Relaxed surfaces of ZrGe8Si3Se24 (P1)

Miller indices refer to the conventional cell with roughly a = 13.3 Å, b = 8.3 Å, c = 9.5 Å, alpha = 90.0°, beta = 69.0°, gamma = 90.0°. A slab's termination, or an adsorbate's site, needn't be the most stable one. Unless it was free, the lattice is the bulk crystal's, which may come from another functional.

A (100) slab (8 Ge, 24 Se, 3 Si and 1 Zr atoms), relaxed in r2SCAN+rVV10 with the first 16 atoms held:
36
Lattice="8.2623 0 0 0.012 9.5531 0 0 0 27.3017" pbc="T T F"
Ge 0.02 0.045 11.61
Se 6.186 3.561 11.606
Ge 4.14 4.749 11.632
Se 2.067 8.389 11.594
Se 6.21 8.475 11.602
Se 2.124 3.493 11.708
Se 8.198 5.982 13.545
Se 4.159 5.994 13.645
Ge 6.185 7.214 13.603
Se 4.061 1.084 13.662
Se 0.122 1.266 13.661
Si 2.151 2.328 13.673
Se 2.216 3.486 15.624
Se 6.183 8.342 15.688
Zr 8.265 4.738 15.753
Ge 4.124 9.528 15.763
Ge 3.934 0.378 7.368
Ge 8.033 5.241 7.402
Se 6.314 3.557 7.493
Se 2.207 8.269 7.501
Se 4.202 1 9.629
Se 8.216 1.231 9.556
Ge 6.139 2.393 9.551
Se 4.067 5.948 9.589
Ge 2.009 7.146 9.584
Se 0.101 5.723 9.689
Se 5.811 3.845 15.59
Se 2.023 8.482 15.871
Si 6.03 2.629 17.442
Si 2.181 7.04 17.602
Se 0.074 6.303 17.804
Se 4.463 1.075 17.853
Se 0.005 2.567 17.947
Se 4.021 5.772 17.879
Se 6.567 3.485 19.445
Se 3.27 7.461 19.508

A (211) slab (24 Ge, 72 Se, 9 Si and 3 Zr atoms), relaxed in r2SCAN+rVV10 with the first 42 atoms held:
108
Lattice="12.6226 0 0 1.8122 15.5029 0 0 0 29.9483" pbc="T T F"
Se 9.04 0.099 12.488
Se 5.35 5.36 12.501
Se 1.83 10.449 12.479
Se 8.136 10.48 12.491
Se 2.701 0.047 12.584
Se 11.745 5.332 12.674
Se 5.942 1.976 13.658
Se 8.598 6.977 13.73
Se 12.153 1.902 13.777
Se 2.321 6.955 13.761
Se 11.389 12.055 13.779
Se 4.89 12.198 13.767
Si 5.038 3.964 14.275
Ge 1.389 9.049 14.341
Ge 7.7 9.079 14.347
Ge 10.452 14.158 14.319
Si 11.351 3.944 14.427
Si 3.99 14.211 14.366
Se 2.905 3.464 14.945
Se 8.204 13.678 14.855
Se 1.8 13.819 14.863
Se 9.184 3.476 14.976
Se 5.459 8.631 14.976
Se 11.779 8.576 14.962
Zr 5.406 0.394 15.584
Ge 11.737 0.404 15.588
Ge 1.882 5.525 15.598
Ge 8.177 5.544 15.566
Ge 4.523 10.717 15.59
Ge 10.878 10.663 15.624
Se 5.913 5.046 16.087
Se 12.278 4.987 16.232
Se 2.286 10.229 16.189
Se 8.633 10.196 16.211
Se 4.824 15.276 16.188
Se 11.307 15.374 16.166
Se 12.572 1.576 17.479
Se 2.735 6.696 17.47
Se 9.052 6.665 17.457
Se 5.452 11.819 17.467
Se 11.735 11.766 17.563
Se 6.345 1.548 17.653
Se 7.26 14.025 7.199
Se 3.462 8.878 7.647
Se 9.524 9.703 7.856
Se 8.879 4.139 8.23
Se 11.469 6.524 8.578
Se 7.429 10.415 8.736
Se 4.927 5.767 8.781
Se 1.96 10.498 8.819
Se 2.489 0.589 8.931
Se 8.586 0.657 8.859
Ge 6.803 13.327 9.2
Se 11.811 2.602 9.269
Si 10.222 8.157 9.439
Si 3.914 7.687 9.497
Se 5.666 2.258 9.687
Si 7.935 2.714 9.67
Ge 1.342 2.363 9.905
Se 4.638 12.473 9.878
Se 10.828 12.542 9.904
Ge 13.171 12.426 10.139
Se 8.328 7.114 10.181
Zr 10.522 4.702 10.311
Se 1.924 7.041 10.406
Ge 4.686 4.199 10.556
Ge 13.634 9.191 10.605
Ge 3.663 14.485 10.621
Ge 9.919 14.62 10.571
Ge 7.203 9.137 10.767
Se 13.914 14.545 10.864
Se 4.923 8.831 11.243
Se 11.325 9.14 11.199
Se 7.707 14.05 11.225
Se 2.393 3.857 11.279
Se 8.697 3.416 11.66
Se 2.492 13.689 18.537
Se 9.488 3.21 18.605
Se 12.056 8.407 18.826
Se 3.158 3.319 18.952
Si 12.122 0.006 19.09
Se 8.279 13.659 19.093
Ge 8.575 5.283 19.319
Se 2.621 9.697 19.257
Ge 2.042 5.357 19.357
Ge 4.878 10.468 19.353
Se 6.406 8.646 19.484
Si 11.377 10.488 19.468
Se 11.74 15.038 19.451
Si 5.973 0.346 19.562
Se 12.417 4.775 19.581
Ge 4.935 6.824 19.78
Se 6.31 4.89 19.873
Se 9.25 10.536 20.184
Ge 9.356 1.627 20.364
Zr 2.344 11.886 20.378
Se 3.896 0.162 20.452
Ge 11.71 6.798 20.58
Ge 9.426 12.866 21.036
Ge 2.868 2.332 21.114
Se 0.253 0.795 21.15
Se 9.454 6.424 21.213
Se 2.562 6.793 21.226
Se 12.526 11.557 21.188
Se 7.189 1.306 21.295
Se 4.802 11.893 21.255
Se 11.054 2.072 22.022
Se 13.059 6.997 22.48

A (010) slab (16 Ge, 48 Se, 6 Si and 2 Zr atoms), relaxed in r2SCAN+rVV10 with the first 32 atoms held:
72
Lattice="9.5532 0 0 -4.7597 12.3429 0 0 0 31.51" pbc="T T F"
Se 5.976 6.16 11.654
Se 1.285 2.172 11.752
Se 1.277 10.252 11.768
Se 3.527 0.105 13.715
Si 2.45 2.124 13.7
Se 3.679 4.047 13.704
Se -1.195 4.117 13.697
Ge 7.168 6.165 13.697
Se -1.151 8.182 13.701
Se 3.506 8.297 13.764
Si 2.341 10.262 13.795
Se 3.499 12.212 13.861
Se 1.284 2.082 15.662
Ge 0.011 4.086 15.733
Se 5.98 6.187 15.748
Se 1.1 10.248 15.707
Ge 4.75 0.006 15.762
Se 5.902 2.084 15.821
Se 1.214 6.122 15.788
Ge 4.765 8.218 15.779
Se -3.544 10.231 15.799
Se 8.293 0.088 17.675
Si 7.144 2.043 17.731
Se -1.232 4.001 17.757
Se 3.638 4.114 17.835
Ge 2.406 6.132 17.839
Se -1.06 8.186 17.844
Se 3.579 8.19 17.826
Ge -2.321 10.186 17.823
Se -1.193 12.272 17.822
Se 6.078 2.049 19.759
Se -3.55 10.126 19.837
Se 5.826 1.944 7.629
Se 5.573 9.671 7.794
Se 0.179 4.812 8.043
Se 2.558 7.651 8.064
Ge 0.817 11.842 8.094
Se -1.335 12.293 9.119
Ge 4.613 8.018 9.27
Se 8.272 0.143 9.383
Si 7.168 2.166 9.414
Ge 1.904 5.794 9.397
Se 3.616 4.122 9.512
Se -1.036 8.245 9.54
Ge -2.388 10.206 9.482
Se -1.293 4.134 9.786
Se 6.114 2.142 11.467
Zr 9.496 0.004 11.648
Ge 4.768 4.118 11.586
Se 1.314 6.198 11.649
Ge 0.048 8.201 11.646
Se -3.573 10.141 11.558
Ge 0.271 8.348 19.703
Se 1.696 10.212 19.825
Ge 4.829 4.093 19.902
Se 1.208 6.201 19.916
Se 5.848 6.305 19.852
Zr 0.058 0.109 20.221
Se 0.286 2.705 20.331
Se 2.437 0.314 21.537
Se -1.156 8.904 21.611
Si 1.906 2.448 21.87
Se 3.597 4.044 21.919
Ge 6.931 6.769 21.902
Si 2.496 9.747 21.895
Se -1.335 4.842 22.243
Se 3.569 11.643 22.431
Se 3.45 7.763 22.653
Se 0.75 8.702 23.107
Se 5.644 8.01 23.477
Se 1.256 3 24.036
Ge 0.011 5.04 24.222

A (100) slab (16 Ge, 48 Se, 6 Si and 2 Zr atoms), relaxed in r2SCAN+rVV10 with the first 36 atoms held:
72
Lattice="9.5532 0 0 -0.0208 16.5246 0 0 0 27.3393" pbc="T T F"
Se 3.558 2.081 11.603
Se 8.472 2.063 11.599
Ge 4.744 4.128 11.628
Se 8.382 6.206 11.59
Ge 0.035 8.243 11.606
Se 3.548 10.343 11.603
Se 8.462 10.325 11.599
Ge 4.734 12.391 11.628
Se 8.371 14.468 11.59
Ge 0.024 16.505 11.606
Se 3.485 6.143 11.705
Se 3.475 14.405 11.705
Se 5.982 0.072 13.541
Se 5.972 8.334 13.541
Ge 7.211 2.086 13.599
Se 5.989 4.111 13.641
Ge 7.201 10.349 13.599
Se 5.978 12.373 13.641
Se 1.079 4.203 13.658
Si 2.32 6.115 13.67
Se 1.256 8.142 13.658
Se 1.069 12.465 13.658
Si 2.31 14.377 13.67
Se 1.246 16.404 13.658
Se 3.479 6.051 15.62
Se 3.468 14.313 15.62
Zr 4.738 0.003 15.749
Se 8.339 2.09 15.685
Zr 4.727 8.265 15.749
Se 8.328 10.353 15.685
Se 3.513 2.237 15.844
Ge 9.523 4.15 15.76
Se 3.502 10.5 15.844
Ge 9.512 12.412 15.76
Se 8.299 6.197 15.856
Se 8.289 14.459 15.856
Se 4.019 1.528 7.816
Se 4.008 9.79 7.816
Se 9.324 4.774 7.981
Se 6.963 7.658 8.05
Se 9.313 13.036 7.981
Se 6.953 15.92 8.05
Ge 4.98 8.171 9.342
Ge 4.97 16.433 9.342
Ge 7.637 5.815 9.388
Ge 7.626 14.077 9.388
Se 1.18 0.052 9.528
Ge 2.416 2.081 9.493
Se 1.483 4.308 9.528
Se 1.17 8.314 9.528
Ge 2.405 10.343 9.493
Se 1.473 12.57 9.528
Se 5.936 4.131 9.57
Se 5.925 12.393 9.57
Se 1.564 0.2 17.598
Se 1.553 8.463 17.598
Si 2.461 2.324 17.861
Se 1.083 4.133 17.863
Ge 5.322 4.222 17.889
Se 6.046 8.14 17.922
Si 2.45 10.586 17.861
Se 1.072 12.395 17.863
Ge 5.311 12.484 17.889
Se 6.036 16.402 17.922
Si 7.818 6.666 18.04
Si 7.807 14.929 18.04
Se -0.004 7.645 19.253
Se -0.014 15.908 19.253
Se 7.123 4.954 19.388
Se 7.112 13.216 19.388
Se 4.004 2.873 19.466
Se 3.994 11.135 19.466

A (100) slab (16 Ge, 48 Se, 6 Si and 2 Zr atoms), relaxed in r2SCAN+rVV10 with the first 42 atoms held:
72
Lattice="9.5532 0 0 -0.0208 16.5246 0 0 0 27.3393" pbc="T T F"
Se 4.004 2.873 6.623
Se 3.994 11.135 6.623
Se 7.123 4.954 6.701
Se 7.112 13.216 6.701
Se -0.004 7.645 6.836
Se -0.014 15.908 6.836
Si 7.818 6.666 8.049
Si 7.807 14.929 8.049
Si 2.461 2.324 8.229
Se 1.083 4.133 8.226
Ge 5.322 4.222 8.2
Se 6.046 8.14 8.168
Si 2.45 10.586 8.229
Se 1.072 12.395 8.226
Ge 5.311 12.484 8.2
Se 6.036 16.402 8.168
Se 1.564 0.2 8.492
Se 1.553 8.463 8.492
Se 3.513 2.237 10.245
Se 8.299 6.197 10.233
Se 3.502 10.5 10.245
Se 8.289 14.459 10.233
Zr 4.738 0.003 10.34
Ge 9.523 4.15 10.33
Zr 4.727 8.265 10.34
Ge 9.512 12.412 10.33
Se 8.339 2.09 10.404
Se 8.328 10.353 10.404
Se 3.479 6.051 10.469
Se 3.468 14.313 10.469
Se 5.989 4.111 12.448
Se 1.079 4.203 12.431
Si 2.32 6.115 12.42
Se 1.256 8.142 12.432
Se 5.978 12.373 12.448
Se 1.069 12.465 12.431
Si 2.31 14.377 12.42
Se 1.246 16.404 12.432
Se 5.982 0.072 12.548
Ge 7.211 2.086 12.49
Se 5.972 8.334 12.548
Ge 7.201 10.349 12.49
Se 3.553 6.177 14.337
Se 3.542 14.439 14.337
Se 3.497 2.169 14.415
Se 3.487 10.431 14.415
Se 8.436 2.033 14.518
Ge 4.799 4.148 14.491
Se 8.304 6.229 14.46
Ge 0.026 8.227 14.487
Se 8.425 10.296 14.518
Ge 4.789 12.41 14.491
Se 8.294 14.491 14.46
Ge 0.016 16.489 14.487
Se 1.198 0.027 16.547
Ge 2.411 2.072 16.545
Se 1.469 4.289 16.467
Se 1.188 8.289 16.547
Ge 2.4 10.335 16.545
Se 1.459 12.551 16.467
Ge 5.094 0.003 16.63
Se 5.966 4.123 16.551
Ge 5.083 8.265 16.63
Se 5.955 12.385 16.551
Ge 7.656 5.829 16.688
Ge 7.645 14.091 16.688
Se 6.958 7.651 18.038
Se 6.948 15.914 18.038
Se 9.39 4.85 18.069
Se 9.38 13.112 18.069
Se 4.034 1.52 18.202
Se 4.023 9.782 18.202

A (100) slab with CO added as an adsorbate (1 C, 16 Ge, 1 O, 48 Se, 6 Si and 2 Zr atoms), relaxed in r2SCAN+rVV10 with the first 42 atoms held:
74
Lattice="9.5532 0 0 -0.0208 16.5246 0 0 0 27.3393" pbc="T T F"
Se 4.004 2.873 6.623
Se 3.994 11.135 6.623
Se 7.123 4.954 6.701
Se 7.112 13.216 6.701
Se -0.004 7.645 6.836
Se -0.014 15.908 6.836
Si 7.818 6.666 8.049
Si 7.807 14.929 8.049
Si 2.461 2.324 8.229
Se 1.083 4.133 8.226
Ge 5.322 4.222 8.2
Se 6.046 8.14 8.168
Si 2.45 10.586 8.229
Se 1.072 12.395 8.226
Ge 5.311 12.484 8.2
Se 6.036 16.402 8.168
Se 1.564 0.2 8.492
Se 1.553 8.463 8.492
Se 3.513 2.237 10.245
Se 8.299 6.197 10.233
Se 3.502 10.5 10.245
Se 8.289 14.459 10.233
Zr 4.738 0.003 10.34
Ge 9.523 4.15 10.33
Zr 4.727 8.265 10.34
Ge 9.512 12.412 10.33
Se 8.339 2.09 10.404
Se 8.328 10.353 10.404
Se 3.479 6.051 10.469
Se 3.468 14.313 10.469
Se 5.989 4.111 12.448
Se 1.079 4.203 12.431
Si 2.32 6.115 12.42
Se 1.256 8.142 12.432
Se 5.978 12.373 12.448
Se 1.069 12.465 12.431
Si 2.31 14.377 12.42
Se 1.246 16.404 12.432
Se 5.982 0.072 12.548
Ge 7.211 2.086 12.49
Se 5.972 8.334 12.548
Ge 7.201 10.349 12.49
Se 3.554 6.183 14.331
Se 3.541 14.428 14.343
Se 3.508 2.172 14.407
Se 3.5 10.412 14.444
Se 8.432 2.037 14.52
Ge 4.798 4.157 14.487
Se 8.323 6.22 14.475
Ge 0.031 8.226 14.489
Se 8.428 10.292 14.518
Ge 4.789 12.396 14.492
Se 8.29 14.493 14.471
Ge 0.012 16.49 14.489
Se 1.198 0.036 16.544
Ge 2.419 2.077 16.535
Se 1.485 4.295 16.475
Se 5.957 12.369 16.548
Se 1.449 12.571 16.479
Ge 5.11 0.015 16.614
Se 5.924 4.187 16.576
Se 1.173 8.325 16.563
Ge 2.403 10.365 16.567
Ge 7.676 5.839 16.709
Ge 7.636 14.082 16.698
Ge 4.893 8.047 16.819
Se 9.39 4.814 18.079
Se 7.023 7.646 18.064
Se 9.366 13.107 18.083
Se 6.928 15.897 18.05
Se 4.032 1.515 18.195
C 3.989 6.703 18.265
Se 3.94 9.832 18.288
O 3.51 6.034 19.038
